Relaxed crystal structures

Sc6C3Se2 (C2/m), relaxed in LDA:
{"group": "C2/m", "cell": {"a": 5.836, "b": 10.115, "c": 6.375, "beta": 107.84}, "sites": [["Sc", "4i", 0.2641, 0, 0.8096], ["Sc", "8j", 0.2289, 0.1696, 0.1956], ["C", "2a", 0, 0, 0], ["C", "4g", 0, 0.3321, 0], ["Se", "4h", 0, 0.1655, 0.5]]}
